Relaxed point defects in Cu2InAlTe4 (I-4)

Each is one defect in a periodic cell, named by the atoms that it adds and removes. Nearby atoms may have rearranged, and its site needn't be the most stable one. Unless it was free, the lattice is the bulk crystal's, which may come from another functional.

One Te vacancy (Al6Cu12In6Te23, charge +2), relaxed in r2SCAN+rVV10:
47
Lattice="3.0532 -9.1595 -6.0908 3.0532 9.1595 -6.0908 9.1595 -3.0532 6.0908" pbc="T T T"
Cu 6.093 -3.161 -9.138
Al 9.541 -0.431 -8.754
Cu 5.755 3.431 -8.799
Te 4.376 -4.414 -7.685
Te 4.494 1.598 -7.686
Te 7.638 -1.736 -7.643
In 6.453 -5.688 -6.476
Cu 9.137 -3.114 -6.057
In 6.129 0.039 -6.054
Cu 9.178 3.044 -6.076
In 6.047 6.045 -6.109
In 12.24 0.005 -6.014
Te 13.918 -4.51 -4.457
Te 4.452 -1.569 -4.506
Te 10.552 -1.624 -4.512
Te 7.827 1.586 -4.504
Te 4.452 4.44 -4.499
Te 7.778 -4.523 -4.387
Al 12.194 -3.076 -3.071
Cu 3.051 0.036 -3.076
Al 6.171 3.027 -3.081
Cu 9.081 6.138 -3.071
Cu 9.211 -6.18 -3.028
Al 6.073 -3.006 -3.035
Cu 9.197 -0.014 -3.037
Te 10.694 -10.76 -1.643
Te 7.561 -7.518 -1.577
Te 4.695 -4.721 -1.584
Te 10.728 -4.695 -1.599
Te 1.485 -1.379 -1.611
Te 7.563 -1.38 -1.603
Te 4.681 1.377 -1.624
Te 10.793 1.396 -1.607
Te 7.554 4.699 -1.582
Cu 11.852 5.803 -0.325
Cu 12.189 -6.009 0.009
In 9.131 -3.047 -0.001
Cu 6.172 0.049 -0.027
Cu 12.224 -0.016 -0.032
In 9.217 3.061 -0.017
Te 10.823 -1.455 1.549
Te 4.712 -1.449 1.463
Te 10.801 -7.463 1.567
Te 7.465 -4.621 1.591
Te 7.543 1.465 1.564
Al 9.125 -6.055 3.041
Al 9.164 -0.038 2.979

One Te vacancy (Al6Cu12In6Te23, charge -2), relaxed in r2SCAN+rVV10:
47
Lattice="3.0532 -9.1595 -6.0908 3.0532 9.1595 -6.0908 9.1595 -3.0532 6.0908" pbc="T T T"
Cu 6.147 -3.005 -9.067
Cu 5.893 3.352 -8.822
Te 7.834 -1.584 -7.722
Te 4.645 -4.562 -7.614
Te 4.535 1.611 -7.63
Cu 3.151 -3.072 -6.184
In 6.209 -0.075 -6.08
In 12.206 -0.019 -6.083
Cu 3.101 3.075 -6.054
Cu 9.031 -3.204 -6.048
In 5.066 -7.241 -5.791
Te 7.485 -4.77 -4.691
Te 14.053 -4.357 -4.54
Te 10.539 -1.678 -4.524
Te 4.492 -1.622 -4.517
Te 7.773 1.624 -4.471
Te 4.506 4.537 -4.477
Al 5.858 -8.699 -3.229
Al 6.206 -3.144 -3.16
Cu 9.1 -6.032 -3.134
Al 12.263 -3.048 -3.078
Cu 3.158 0.033 -3.057
Cu 9.194 -0.019 -3.049
Al 6.056 2.993 -2.958
Te 10.731 -10.727 -1.724
Te 10.808 -4.729 -1.653
Te 7.641 -7.499 -1.562
Te 1.53 -1.417 -1.622
Te 7.559 -1.433 -1.625
Te 10.813 1.407 -1.595
Te 7.566 4.719 -1.596
Te 4.756 -4.698 -1.544
Te 4.582 1.451 -1.47
In 9.229 -3.036 -0.055
Cu 6.203 -6.135 0.043
Cu 6.128 -0.001 -0.03
In 9.264 3.15 0.003
In 3.162 -3.012 0.054
Te 7.55 1.52 1.518
Te 10.87 -7.534 1.556
Te 7.561 -4.613 1.599
Te 10.832 -1.431 1.598
Te 4.66 -1.3 1.635
Al 9.209 -6.103 3.027
Cu 6.038 -3.009 2.977
Al 9.219 0.15 3.031
Cu 9.212 -2.917 5.864

One Te vacancy (Al6Cu12In6Te23, charge -1, atomic moments summing to 0.5 μB), relaxed in r2SCAN+rVV10:
47
Lattice="3.0532 -9.1595 -6.0908 3.0532 9.1595 -6.0908 9.1595 -3.0532 6.0908" pbc="T T T"
Cu 6.121 -3.044 -9.056
Cu 5.821 3.409 -8.839
Te 7.798 -1.584 -7.743
Te 4.513 1.629 -7.653
Te 4.634 -4.594 -7.583
Cu 3.136 -3.069 -6.195
Cu 9.033 -3.187 -6.057
In 6.186 -0.033 -6.095
In 12.164 -0.012 -6.098
Cu 3.081 3.077 -6.063
In 5.244 -7.086 -5.728
Te 7.486 -4.758 -4.697
Te 14.034 -4.383 -4.516
Te 10.513 -1.663 -4.531
Te 4.487 -1.616 -4.541
Te 7.76 1.628 -4.471
Te 4.483 4.528 -4.474
Al 6.009 -8.922 -3.241
Cu 9.108 -6.028 -3.153
Al 6.19 -3.125 -3.167
Al 12.245 -3.041 -3.09
Cu 3.162 0.026 -3.066
Cu 9.184 -0.002 -3.05
Al 6.054 3.009 -2.959
Te 10.799 -4.73 -1.67
Te 10.789 -10.736 -1.633
Te 7.594 -7.481 -1.619
Te 4.727 -4.698 -1.581
Te 1.54 -1.383 -1.596
Te 7.566 -1.435 -1.637
Te 10.801 1.419 -1.597
Te 7.563 4.723 -1.589
Te 4.589 1.437 -1.475
In 9.23 -3.039 -0.061
Cu 0.128 0.153 -0.105
Cu 6.158 -6.133 0.02
In 3.131 -3.045 0.044
Cu 6.149 0.003 -0.041
In 9.25 3.142 0.007
Te 10.814 -7.5 1.52
Te 7.554 1.506 1.532
Te 7.543 -4.612 1.574
Te 4.739 -1.381 1.608
Te 10.834 -1.441 1.594
Al 9.184 -6.065 3.046
Cu 6.114 -3.032 3.048
Al 9.221 0.12 3.033

One Al vacancy (Al5Cu12In6Te24, charge -3), loosely relaxed in r2SCAN+rVV10:
47
Lattice="3.0532 -9.1595 -6.0908 3.0532 9.1595 -6.0908 9.1595 -3.0532 6.0908" pbc="T T T"
Cu 6.108 -0.008 -12.171
Cu 6.139 -3.124 -9.205
Al 9.161 -0.039 -9.145
Cu 6.092 3.058 -9.083
Te 4.516 -4.473 -7.655
Te 7.717 -1.687 -7.692
Te 4.501 1.64 -7.613
In 6.178 -6.25 -6.17
Cu 9.262 -3.102 -6.143
Cu 3.06 -3.048 -6.086
In 12.203 -0.01 -6.094
In 6.272 0.055 -6.028
Cu 9.115 2.944 -6.035
Cu 3.084 3.167 -6.031
In 5.963 6.046 -6.007
Te 4.445 -7.704 -4.473
Te 7.736 -4.505 -4.542
Te 13.867 -4.518 -4.484
Te 4.479 -1.581 -4.522
Te 10.569 -1.618 -4.492
Te 7.669 1.684 -4.38
Te 4.554 4.406 -4.383
Cu 9.167 -6.107 -3.086
Al 6.089 -3.074 -3.055
Cu 9.138 0.045 -3.122
Al 12.252 -3.037 -3.037
Cu 3.117 0.041 -2.983
Al 12.179 3.059 -3.023
Cu 9.09 6.087 -2.964
Te 4.755 1.507 -1.718
Te 7.461 4.6 -1.706
Te 10.77 -10.804 -1.602
Te 7.556 -7.508 -1.605
Te 10.76 -4.697 -1.597
Te 1.452 -1.388 -1.614
Te 7.548 -1.399 -1.607
Te 10.741 1.406 -1.578
Te 4.651 -4.686 -1.544
Cu 6.003 0.039 -0.067
In 9.094 3.181 -0.089
In 9.135 -3.042 0.014
Te 7.523 1.444 1.536
Te 10.801 -7.551 1.6
Te 7.473 -4.663 1.591
Te 4.697 -1.462 1.559
Te 10.822 -1.44 1.586
Al 9.167 0.03 3.03

One Al vacancy (Al5Cu12In6Te24, charge -2, atomic moments summing to 0.8 μB), relaxed in r2SCAN+rVV10:
47
Lattice="3.0532 -9.1595 -6.0908 3.0532 9.1595 -6.0908 9.1595 -3.0532 6.0908" pbc="T T T"
Cu 6.106 -0.007 -12.174
Cu 6.134 -3.118 -9.181
Al 9.159 -0.03 -9.14
Cu 6.095 3.059 -9.093
Te 7.718 -1.684 -7.683
Te 4.522 -4.476 -7.65
Te 4.5 1.648 -7.625
In 6.184 -6.259 -6.162
Cu 9.257 -3.105 -6.149
Cu 3.062 -3.047 -6.088
In 12.21 -0.003 -6.093
In 6.249 0.058 -6.022
Cu 9.116 2.956 -6.046
Cu 3.073 3.144 -6.039
In 5.991 6.043 -6.01
Te 4.445 -7.706 -4.476
Te 7.741 -4.507 -4.546
Te 13.878 -4.519 -4.483
Te 4.473 -1.58 -4.52
Te 10.563 -1.621 -4.501
Te 7.694 1.688 -4.39
Te 4.525 4.405 -4.4
Cu 9.161 -6.111 -3.089
Al 6.093 -3.073 -3.06
Cu 9.145 0.032 -3.098
Al 12.244 -3.047 -3.027
Cu 3.116 0.041 -2.976
Al 12.191 3.062 -3.019
Cu 9.096 6.091 -2.974
Te 4.761 1.52 -1.74
Te 7.464 4.61 -1.722
Te 10.769 -10.809 -1.6
Te 7.558 -7.503 -1.601
Te 4.654 -4.691 -1.554
Te 10.756 -4.709 -1.599
Te 1.461 -1.388 -1.599
Te 7.543 -1.395 -1.604
Te 10.734 1.413 -1.57
Cu 5.994 0.04 -0.078
In 9.079 3.187 -0.068
In 9.139 -3.05 0.015
Te 7.512 1.438 1.536
Te 10.807 -7.548 1.599
Te 7.478 -4.66 1.594
Te 4.698 -1.455 1.56
Te 10.817 -1.45 1.593
Al 9.163 0.029 3.039

One In vacancy (Al6Cu12In5Te24, charge -3), relaxed in r2SCAN+rVV10:
47
Lattice="3.0532 -9.1595 -6.0908 3.0532 9.1595 -6.0908 9.1595 -3.0532 6.0908" pbc="T T T"
Cu 6.11 -0.006 -12.162
Cu 6.216 -2.989 -9.074
Al 9.095 -0.119 -9.068
Cu 6.016 2.991 -9.061
Te 4.516 -4.436 -7.677
Te 7.574 -1.465 -7.533
Te 4.63 1.481 -7.528
Cu 9.07 -2.992 -6.154
In 6.125 -6.129 -6.098
In 12.187 0.019 -6.063
Cu 3.132 3.006 -6.149
In 6.112 6.064 -6.102
Cu 3.11 -2.978 -6.031
Cu 9.096 2.956 -6.034
Te 4.638 -1.462 -4.666
Te 7.568 1.449 -4.672
Te 4.468 -7.708 -4.481
Te 7.734 -4.485 -4.501
Te 13.857 -4.493 -4.469
Te 10.532 -1.61 -4.511
Te 4.453 4.5 -4.487
Al 6.215 2.986 -3.155
Al 5.975 -2.999 -3.129
Cu 3.121 -0.098 -3.119
Cu 9.097 0.088 -3.128
Cu 9.156 -6.089 -3.047
Al 12.266 -2.918 -2.977
Al 12.222 3.033 -3.047
Cu 9.149 6.095 -3.045
Te 10.761 -10.798 -1.587
Te 7.547 -7.523 -1.613
Te 4.668 -4.734 -1.6
Te 10.785 -4.688 -1.602
Te 1.461 -1.401 -1.6
Te 7.553 -1.419 -1.632
Te 4.669 1.407 -1.635
Te 10.766 1.375 -1.6
Te 7.509 4.716 -1.592
In 9.14 -3.063 -0.013
Cu 6.121 0.002 -0.035
In 9.189 3.101 -0.042
Te 10.845 -7.548 1.586
Te 7.49 -4.7 1.582
Te 10.82 -1.457 1.578
Te 4.707 -1.446 1.564
Te 7.529 1.465 1.566
Al 9.186 0.008 3.039

One In vacancy (Al6Cu12In5Te24, charge -2, atomic moments summing to 0.8 μB), relaxed in r2SCAN+rVV10:
47
Lattice="3.0532 -9.1595 -6.0908 3.0532 9.1595 -6.0908 9.1595 -3.0532 6.0908" pbc="T T T"
Cu 6.114 -0.005 -12.17
Cu 6.203 -2.999 -9.087
Al 9.096 -0.094 -9.074
Cu 6.022 2.995 -9.074
Te 4.515 -4.432 -7.677
Te 7.57 -1.492 -7.551
Te 4.633 1.508 -7.542
In 6.133 -6.123 -6.102
Cu 9.081 -2.995 -6.14
In 12.195 0.017 -6.066
Cu 3.116 3.013 -6.137
In 6.117 6.074 -6.099
Cu 3.114 -2.98 -6.024
Cu 9.091 2.959 -6.037
Te 4.648 -1.453 -4.685
Te 7.568 1.453 -4.676
Te 4.465 -7.701 -4.492
Te 7.737 -4.48 -4.498
Te 13.863 -4.498 -4.484
Te 10.534 -1.602 -4.498
Te 4.461 4.497 -4.487
Al 5.973 -2.989 -3.124
Cu 3.13 -0.104 -3.126
Cu 9.085 0.083 -3.125
Al 6.217 2.984 -3.136
Cu 9.154 6.095 -3.053
Cu 9.155 -6.091 -3.049
Al 12.266 -2.953 -2.974
Al 12.225 3.037 -3.038
Te 10.763 -10.804 -1.59
Te 7.546 -7.514 -1.606
Te 4.667 -4.731 -1.6
Te 10.779 -4.701 -1.595
Te 1.469 -1.395 -1.6
Te 7.551 -1.418 -1.624
Te 4.666 1.403 -1.637
Te 10.76 1.363 -1.607
Te 7.517 4.734 -1.592
In 9.137 -3.065 -0.004
Cu 6.111 -0.001 -0.035
In 9.174 3.086 -0.027
Te 10.847 -7.545 1.587
Te 7.488 -4.703 1.582
Te 10.825 -1.463 1.582
Te 4.706 -1.443 1.573
Te 7.517 1.456 1.569
Al 9.184 0.008 3.045

One interstitial Te atom (Al6Cu12In6Te25, charge -2), relaxed in r2SCAN+rVV10:
49
Lattice="3.0532 -9.1595 -6.0908 3.0532 9.1595 -6.0908 9.1595 -3.0532 6.0908" pbc="T T T"
Cu 6.072 -3.026 -9.211
Al 9.109 -0.02 -9.135
Te 4.513 -4.477 -7.787
Te 4.285 1.806 -7.807
Te 7.563 -1.579 -7.692
Cu 9.054 -3.034 -6.188
In 5.908 0.21 -6.181
In 6.044 -6.105 -6.128
In 6.111 5.89 -5.986
Cu 3.27 2.44 -5.552
Te 13.774 -4.542 -4.605
Te 4.51 -1.683 -4.623
Te 10.522 -1.625 -4.633
Te 7.662 1.655 -4.581
Te 4.408 -7.754 -4.543
Te 7.708 -4.483 -4.54
Te 4.447 4.368 -4.374
Te 10.188 -7.56 -4.117
Te 1.986 1.013 -3.854
Cu 9.062 -0.055 -3.253
Al 12.151 -3.075 -3.151
Cu 3.026 -6.09 -3.118
Al 6.111 -3.014 -3.087
Al 6.129 3.007 -2.932
Cu 8.853 -5.904 -2.788
Cu 3.497 -0.569 -2.603
Te 10.548 1.872 -2.376
Te 4.651 -4.714 -1.676
Te 7.495 -1.33 -1.654
Te 10.686 -4.566 -1.574
Te 7.542 4.739 -1.58
Te 7.379 -7.524 -1.459
Te 1.478 -1.635 -1.469
Te 4.756 1.355 -1.413
Cu 12.241 -6.061 -0.203
In 9.186 -9.192 -0.108
Cu 12.188 6.051 -0.073
Cu 6.045 -5.947 0.074
In 9.399 -2.625 0.062
In 8.916 2.887 0.062
Cu 6.187 -0.001 0.201
Te 10.079 0.388 0.382
Te 10.918 -7.553 1.376
Te 7.63 -4.394 1.352
Te 4.655 -1.518 1.617
Al 9.306 -5.945 2.669
Al 9.207 0.009 2.811
Cu 6.151 -3.1 3.025
Te 7.774 -1.652 4.402

One interstitial Te atom (Al6Cu12In6Te25, charge -1, atomic moments summing to 0.6 μB), relaxed in r2SCAN+rVV10:
49
Lattice="3.0532 -9.1595 -6.0908 3.0532 9.1595 -6.0908 9.1595 -3.0532 6.0908" pbc="T T T"
Cu 6.072 -3.039 -9.187
Al 9.12 -0.008 -9.145
Te 4.473 -4.446 -7.769
Te 4.35 1.742 -7.782
Te 7.609 -1.61 -7.707
Cu 9.069 -3.019 -6.152
In 5.944 0.098 -6.197
In 6.034 -6.086 -6.139
In 6.127 5.918 -5.979
Cu 3.362 2.421 -5.548
Te 13.821 -4.51 -4.58
Te 4.476 -1.691 -4.598
Te 10.531 -1.611 -4.594
Te 7.624 1.634 -4.622
Te 4.418 -7.734 -4.541
Te 7.702 -4.482 -4.547
Te 4.464 4.389 -4.372
Te 10.25 -7.571 -4.249
Cu 8.984 -0.084 -3.266
Cu 3.037 -6.105 -3.091
Al 12.153 -3.078 -3.126
Al 6.091 -3.048 -3.078
Cu 8.907 -5.956 -2.87
Al 6.155 3.029 -2.943
Cu 3.473 -0.506 -2.607
Te 10.337 1.946 -2.351
Te 4.644 -4.727 -1.643
Te 10.687 -4.607 -1.587
Te 7.474 -1.36 -1.645
Te 7.536 4.776 -1.57
Te 7.423 -7.522 -1.498
Te 1.474 -1.582 -1.442
Te 4.744 1.39 -1.441
In 9.179 -9.197 -0.099
Cu 12.175 -6.094 -0.132
In 9.344 -2.709 0.03
Cu 6.066 -5.997 0.055
Cu 6.153 -0.015 0.14
In 8.965 2.991 0.093
Te 10.222 0.352 0.256
Te 7.608 -4.46 1.408
Te 10.856 -7.571 1.47
Te 4.676 -1.502 1.619
Te 11.088 -1.997 2.188
Al 9.283 -5.96 2.799
Al 9.24 0.051 2.766
Cu 6.156 -3.079 3.04
Te 7.784 -1.605 4.381
Cu 9.123 -3.049 6.013

One interstitial Al atom (Al7Cu12In6Te24, charge +3), relaxed in r2SCAN+rVV10:
49
Lattice="3.0532 -9.1595 -6.0908 3.0532 9.1595 -6.0908 9.1595 -3.0532 6.0908" pbc="T T T"
Cu 5.881 -3.073 -9.127
Al 9.166 -0.031 -9.096
Te 7.61 -1.672 -7.723
Te 4.539 1.742 -7.69
Te 4.592 -4.69 -7.559
Cu 9.07 -3.016 -6.129
In 6.083 0.01 -6.104
Cu 3.058 3.066 -6.09
In 6.386 -6.338 -5.795
Te 10.475 -1.515 -4.596
Te 13.708 -4.468 -4.528
Te 4.474 -1.658 -4.548
Te 7.721 1.638 -4.55
Te 4.38 4.566 -4.512
Te 4.424 -7.728 -4.422
Te 7.872 -4.473 -4.421
Cu 3.059 -6.017 -3.065
Al 12.148 -2.794 -3.07
Cu 3.077 -0.095 -3.058
Cu 9.133 0.075 -3.1
Al 6.054 3.089 -3.121
Cu 9.419 -6.066 -3.002
Al 6.103 -3.064 -3.02
Cu 9.135 6.057 -3.044
Al 12.238 -6.102 -2.909
Te 7.628 -7.476 -1.658
Te 10.82 1.344 -1.665
Te 4.653 1.389 -1.656
Te 4.672 -4.709 -1.576
Te 1.472 -1.432 -1.58
Te 7.576 -1.346 -1.623
Te 7.442 4.754 -1.626
Te 10.712 -10.902 -1.544
Te 10.748 -4.439 -1.48
In 9.156 3.055 -0.314
Cu 12.248 -6.092 -0.184
Cu 6.13 -6.159 -0.068
Cu 5.999 -0.07 -0.083
Cu 0.132 0.056 -0.051
In 9.168 -9.111 -0.021
In 3.083 -3.061 0.014
In 8.875 -2.896 0.259
Te 10.863 -7.51 1.504
Te 7.427 -4.761 1.633
Te 10.895 -1.514 1.57
Te 4.729 -1.445 1.618
Te 7.683 1.41 1.599
Al 9.219 -6.116 3.013
Al 9.236 -0.232 3.111

One interstitial In atom (Al6Cu12In7Te24, charge +3), relaxed in r2SCAN+rVV10:
49
Lattice="3.0532 -9.1595 -6.0908 3.0532 9.1595 -6.0908 9.1595 -3.0532 6.0908" pbc="T T T"
Cu 6.157 -3.062 -9.14
Cu 6.047 3.004 -9.072
Te 4.61 -4.488 -7.673
Te 7.689 -1.619 -7.696
Te 4.392 1.708 -7.608
Cu 3.057 -9.129 -6.062
In 6.139 -6.209 -6.086
Cu 3.106 -3.125 -6.144
Cu 9.144 -2.951 -6.092
In 12.177 0.002 -6.061
In 6.108 0.051 -6.124
Cu 9.177 2.991 -6.089
Te 7.773 -4.502 -4.584
Te 4.433 -1.61 -4.581
Te 4.42 4.51 -4.551
Te 4.435 -7.697 -4.474
Te 7.774 1.579 -4.475
Te 13.937 -4.449 -4.431
Te 10.518 -1.559 -4.444
Al 5.918 -3.268 -3.247
Al 6.101 -9.176 -3.087
Al 12.223 -2.998 -3.059
Al 6.105 3.083 -3.109
Cu 9.013 -5.987 -2.949
Cu 3.256 -0.119 -2.902
Cu 9.144 0.017 -2.882
Te 10.863 -4.795 -1.669
Te 7.476 -1.649 -1.697
Te 10.822 1.675 -1.676
Te 7.549 -7.544 -1.605
Te 4.632 -4.786 -1.566
Te 1.463 -1.334 -1.57
Te 4.787 1.392 -1.575
Te 7.47 4.815 -1.646
Te 10.702 -10.855 -1.532
In 9.141 -3.341 -0.074
In 9.163 0.003 -0.091
In 3.071 -3.05 -0.028
Cu 6.304 -0.038 0.011
Cu 11.977 0.05 0.029
In 9.166 3.382 -0.02
Te 10.887 -7.596 1.546
Te 4.733 -1.427 1.54
Te 7.443 -4.686 1.609
Te 10.77 -1.594 1.697
Te 7.557 1.558 1.701
Al 9.368 -5.954 2.849
Cu 6.083 -3.016 3.024
Al 9.155 -0.031 3.252

Te in place of one Cu atom (Al6Cu11In6Te25, charge +1), loosely relaxed in r2SCAN+rVV10:
48
Lattice="3.0532 -9.1595 -6.0908 3.0532 9.1595 -6.0908 9.1595 -3.0532 6.0908" pbc="T T T"
Te 5.457 2.515 -9.597
Cu 6.1 -3.047 -9.145
Al 9.256 -0.084 -9.081
Te 4.513 -4.433 -7.669
Te 7.715 -1.689 -7.69
Te 4.17 1.362 -7.349
In 6.187 -6.016 -6.108
Cu 9.16 -3.056 -6.071
Cu 3.157 -2.921 -6.14
In 12.172 -0.049 -6.121
In 6.266 -0.049 -5.985
Te 4.71 -8.014 -4.751
Te 7.792 -4.476 -4.454
Te 13.868 -4.511 -4.508
Te 4.517 -1.583 -4.453
Te 10.513 -1.572 -4.489
Te 7.821 1.692 -4.495
Te 4.498 4.552 -4.493
Al 12.116 -3.132 -3.111
Cu 9.115 -6.159 -3.039
Al 6.179 -3.005 -2.964
Cu 3.118 0.041 -3.042
Cu 9.184 0.081 -3.043
Al 6.125 3.083 -3.031
Al 12.133 3.177 -2.985
Cu 9.158 6.141 -2.995
Te 10.795 -10.822 -1.554
Te 7.519 -7.515 -1.583
Te 10.691 -4.754 -1.605
Te 4.753 -4.663 -1.613
Te 1.553 -1.437 -1.635
Te 7.627 -1.319 -1.577
Te 4.696 1.426 -1.574
Te 10.788 1.433 -1.575
Te 7.57 4.726 -1.56
Cu 12.216 5.944 -0.117
Cu 6.155 -6.029 -0.001
In 3.158 -3.085 -0.02
In 9.178 -3.018 0.003
Cu 6.138 0.013 0.002
In 9.143 3.043 0.018
Cu 12.135 0.108 0.129
Te 10.572 -7.224 1.356
Te 7.482 -4.565 1.602
Te 4.776 -1.46 1.583
Te 7.501 1.449 1.613
Te 10.8 -1.435 1.656
Al 9.142 0.017 3.08

Te in place of one In atom (Al6Cu12In5Te25, charge +1), loosely relaxed in r2SCAN+rVV10:
48
Lattice="3.0532 -9.1595 -6.0908 3.0532 9.1595 -6.0908 9.1595 -3.0532 6.0908" pbc="T T T"
Cu 6.119 -3.081 -9.153
Te 7.849 -1.805 -7.776
Te 4.396 1.812 -7.762
Te 4.507 -4.46 -7.682
In 6.099 -6.123 -6.092
Cu 9.211 -3.093 -6.08
Cu 15.253 -3.049 -6.068
Te 6.091 -0.038 -6.126
Te 4.451 -7.72 -4.489
Te 7.766 -4.518 -4.515
Te 13.873 -4.499 -4.486
Te 10.546 -1.596 -4.511
Te 4.457 4.492 -4.526
Te 4.326 -1.718 -4.394
Te 7.845 1.688 -4.442
Al 6.149 -9.156 -3.079
Cu 3.067 -6.086 -3.06
Al 12.196 -3.052 -3.064
Cu 9.16 -6.11 -3.044
Al 6.131 -3.088 -3.029
Cu 3.013 0.001 -3.02
Cu 9.17 0.005 -3.046
Al 6.078 3.066 -3.019
Te 10.771 -10.819 -1.583
Te 7.557 -7.504 -1.587
Te 4.654 -4.713 -1.578
Te 10.767 -4.71 -1.598
Te 1.429 -1.396 -1.564
Te 7.558 -1.397 -1.604
Te 4.651 1.385 -1.592
Te 10.746 1.404 -1.592
Te 7.588 4.697 -1.606
In 9.159 -9.169 -0.017
Cu 6.13 -6.086 0.002
Cu 12.196 -6.132 -0.015
In 9.161 -3.055 -0.018
In 3.067 -3.035 0.002
Cu 6.122 0.003 -0.017
Cu 12.156 0.013 0.021
In 9.155 3.047 0.026
Te 10.806 -7.561 1.581
Te 7.516 -4.649 1.594
Te 4.747 -1.452 1.577
Te 10.794 -1.456 1.596
Te 7.493 1.444 1.592
Al 9.167 -6.107 3.049
Cu 6.129 -3.045 3.047
Al 9.147 0.002 3.047

Cu in place of one Te atom (Al6Cu13In6Te23, charge -1), relaxed in r2SCAN+rVV10:
48
Lattice="3.0532 -9.1595 -6.0908 3.0532 9.1595 -6.0908 9.1595 -3.0532 6.0908" pbc="T T T"
Cu 6.183 -2.969 -9.111
Al 8.852 0.153 -8.996
Cu 6.051 3.111 -8.976
Te 4.565 -4.461 -7.735
Te 4.556 1.603 -7.596
Te 7.797 -1.789 -7.491
Cu 3.271 -8.787 -6.298
In 12.161 -0.075 -6.055
In 5.253 -6.801 -6.048
In 6.167 -0.106 -6.02
Cu 9.208 3.023 -6.033
Cu 3.105 3.072 -6.047
Cu 9.082 -3.351 -5.908
Te 7.426 -4.853 -4.618
Te 14.169 -4.221 -4.513
Te 4.43 -1.667 -4.494
Te 4.506 4.53 -4.469
Te 10.528 -1.728 -4.447
Te 7.769 1.592 -4.449
Cu 4.007 -8.07 -4.102
Cu 9.079 -6.108 -3.1
Al 6.132 -3.172 -3.114
Cu 3.108 0.015 -3.069
Al 12.281 -3.07 -3.017
Cu 9.169 -0.047 -3.003
Al 6.084 3.01 -2.961
Te 10.722 -10.716 -1.727
Te 10.767 -4.756 -1.642
Te 1.492 -1.386 -1.602
Te 7.497 -1.446 -1.6
Te 10.819 1.391 -1.588
Te 7.595 4.701 -1.554
Te 7.578 -7.539 -1.532
Te 4.69 -4.721 -1.522
Te 4.574 1.436 -1.52
Cu 12.234 -6.167 -0.06
In 9.192 -3.047 -0.053
Cu 6.07 0.007 0.001
In 9.362 3.189 0.033
In 3.12 -2.998 0.054
Te 7.544 1.556 1.476
Te 10.862 -7.628 1.569
Te 7.541 -4.625 1.604
Te 10.812 -1.436 1.577
Te 4.598 -1.287 1.68
Al 9.207 -6.115 3.035
Cu 6.022 -3.013 2.994
Al 9.161 0.137 2.966

Cu in place of one Te atom (Al6Cu13In6Te23, charge -3), relaxed in r2SCAN+rVV10:
48
Lattice="3.0532 -9.1595 -6.0908 3.0532 9.1595 -6.0908 9.1595 -3.0532 6.0908" pbc="T T T"
Te 5.462 -0.797 -10.513
Cu 6.243 -2.897 -9.1
Al 8.898 0.292 -9.011
Cu 6.081 3.118 -8.968
Te 4.543 -4.45 -7.838
Te 4.513 1.68 -7.565
Te 7.904 -1.721 -7.504
In 6.193 -0.053 -6.114
In 12.234 -0.067 -6.057
In 6.099 6.129 -6.059
In 5.349 -6.693 -6.015
Cu 9.203 -3.321 -5.971
Cu 9.196 3.049 -6.017
Te 7.515 -4.778 -4.666
Te 4.465 -1.643 -4.576
Te 10.613 -1.729 -4.47
Te 7.75 1.598 -4.464
Te 4.425 4.523 -4.493
Cu 4.102 -7.992 -4.184
Al 6.146 -3.157 -3.174
Cu 3.1 0.018 -3.161
Cu 9.104 -6.154 -3.135
Al 12.46 -3.061 -3.129
Cu 9.013 6.119 -3.118
Cu 9.226 -0.024 -3.036
Al 12.22 3.011 -3.037
Al 6.064 3.056 -2.984
Te 10.709 -10.758 -1.752
Te 10.84 -4.738 -1.763
Te 7.523 -1.458 -1.675
Te 1.508 -1.381 -1.672
Te 4.546 1.433 -1.589
Te 10.709 1.501 -1.559
Te 7.62 4.592 -1.584
Te 7.627 -7.495 -1.474
Te 4.713 -4.693 -1.546
Cu 0.364 0.517 -0.339
Cu 12.239 -6.155 -0.121
In 9.219 -3.087 -0.137
Cu 5.943 -0.153 -0.125
Cu 12.155 0.072 -0.004
In 9.342 3.323 0.551
Te 7.319 1.334 1.436
Te 10.756 -1.435 1.533
Te 10.901 -7.594 1.571
Te 7.56 -4.602 1.585
Te 4.514 -1.335 1.645
Al 9.051 0.128 2.907

Cu in place of one Te atom (Al6Cu13In6Te23, charge -4, atomic moments summing to 0.5 μB), relaxed in r2SCAN+rVV10:
48
Lattice="3.0532 -9.1595 -6.0908 3.0532 9.1595 -6.0908 9.1595 -3.0532 6.0908" pbc="T T T"
Te 5.576 -0.726 -10.498
Cu 6.258 -2.877 -9.122
Cu 6.062 3.042 -9.052
Te 4.532 -4.41 -7.856
Te 4.447 1.674 -7.586
Te 7.914 -1.701 -7.516
In 6.173 -0.025 -6.162
Cu 9.182 3.032 -6.051
In 5.311 -6.636 -5.961
Cu 9.189 -3.285 -5.958
In 12.232 -0.074 -6.047
Te 7.521 -4.773 -4.663
Te 4.473 -1.644 -4.596
Te 7.747 1.589 -4.474
Te 4.444 4.523 -4.493
Te 10.608 -1.719 -4.443
Cu 4.156 -7.958 -4.18
Al 6.124 -3.177 -3.172
Al 12.465 -3.144 -3.184
Cu 3.118 0.023 -3.171
Cu 9.098 -6.172 -3.126
Cu 9.045 6.095 -3.059
Al 5.904 -8.923 -3.041
Cu 9.224 -0.006 -3.007
Al 12.186 3.006 -3.033
Al 6.073 3.05 -2.976
Te 10.746 -10.77 -1.717
Te 10.798 -4.724 -1.745
Te 7.5 -1.468 -1.675
Te 1.538 -1.419 -1.706
Te 4.67 -4.753 -1.597
Te 4.532 1.459 -1.583
Te 7.615 -7.535 -1.493
Te 10.672 1.543 -1.502
Te 7.608 4.593 -1.547
Cu 0.458 0.498 -0.37
Cu 12.198 -6.155 -0.116
In 9.176 -3.101 -0.104
Cu 5.943 -0.128 -0.129
In 3.094 -3.046 0.016
Cu 12.135 0.074 0.007
In 9.343 3.442 0.661
Te 7.345 1.357 1.422
Te 10.731 -1.433 1.549
Te 10.848 -7.573 1.597
Te 7.512 -4.624 1.597
Te 4.603 -1.399 1.649
Al 9.042 0.132 2.92
